Relaxed surfaces of PtMgO3 (C2/m)

Miller indices refer to the conventional cell with roughly a = 5.3 Å, b = 9.1 Å, c = 4.9 Å, beta = 110.0°. A slab's termination, or an adsorbate's site, needn't be the most stable one. Unless it was free, the lattice is the bulk crystal's, which may come from another functional.

A (001) slab (12 Mg, 36 O and 12 Pt atoms), relaxed in r2SCAN:
60
Lattice="5.3631 0 0 0 8.9583 0 0 0 28.8504" pbc="T T F"
Mg 0.967 0 7.556
O 2.675 0 8.54
O 0.133 1.43 8.523
O 2.803 2.912 8.53
O 5.337 4.479 8.482
O 2.803 6.046 8.53
O 0.133 7.528 8.523
Mg 1.869 4.479 9.35
Pt 4.548 2.974 9.528
Pt 4.548 5.984 9.528
Pt 1.88 1.535 9.635
Pt 1.88 7.424 9.635
Mg 4.607 0 9.768
O 0.936 3.071 10.566
O 3.82 4.479 10.604
O 0.936 5.888 10.566
O 1.098 0 10.749
O 3.593 1.481 10.658
O 3.593 7.478 10.658
Mg 2.742 0 12.047
Mg 0.182 4.479 11.953
O 4.475 0 13.34
O 1.797 4.479 13.332
O 2.002 1.442 13.398
O 4.696 3.024 13.376
O 4.696 5.934 13.376
O 2.002 7.516 13.398
Pt 3.744 1.525 14.426
Pt 1.059 2.955 14.425
Mg 3.739 4.479 14.383
Pt 1.059 6.004 14.425
Pt 3.744 7.434 14.426
Mg 1.064 0 14.468
O 3.006 0 15.519
O 0.107 1.455 15.475
O 2.801 3.037 15.452
O 0.328 4.479 15.511
O 2.801 5.921 15.452
O 0.107 7.503 15.475
Mg 2.061 4.479 16.804
Mg 4.621 0 16.897
O 3.705 4.479 18.101
O 0.983 0 18.246
O 1.21 2.999 18.192
O 1.21 5.96 18.192
O 3.867 1.408 18.284
O 3.867 7.55 18.284
Mg 0.196 4.479 19.082
Pt 2.923 2.945 19.215
Pt 2.923 6.014 19.215
Pt 0.255 1.505 19.322
Pt 0.255 7.454 19.322
Mg 2.934 0 19.5
O 2.001 1.567 20.32
O 4.67 3.049 20.327
O 2.128 4.479 20.31
O 4.67 5.909 20.327
O 2.001 7.391 20.32
O 4.83 0 20.369
Mg 3.837 4.479 21.295

A (001) slab (6 Mg, 18 O and 6 Pt atoms), relaxed in r2SCAN with the first 10 atoms held:
30
Lattice="5.2205 0 0 2.4657 4.6015 0 0 0 27.5169" pbc="T T F"
O 2.92 3.843 12.003
O 2.946 0.98 12.053
O 5.431 2.467 12.053
Mg 4.676 0.91 13.092
Pt 1.99 2.428 13.092
Pt 4.607 3.994 13.092
O 1.184 0.841 14.131
O 6.386 3.955 14.131
O 3.676 2.579 14.18
Mg 2.818 4.014 15.513
O 1.281 0.906 7.259
O 3.875 2.247 7.267
O 6.283 3.9 7.259
Mg 2.893 3.889 8.08
Pt 2.978 0.793 8.257
Pt 5.581 2.351 8.257
O 2.156 2.339 9.28
O 4.606 3.806 9.28
O 4.67 0.92 9.365
Mg 3.77 2.423 10.59
O 4.752 0.782 16.933
O 2.002 2.534 16.966
O 4.507 4.033 16.966
Mg 3.767 2.427 17.917
Pt 1.228 0.935 18.02
Pt 6.282 3.961 18.02
O 3.01 0.909 19.101
O 5.463 2.378 19.101
O 2.776 4.083 19.134
Mg 4.65 0.953 20.234
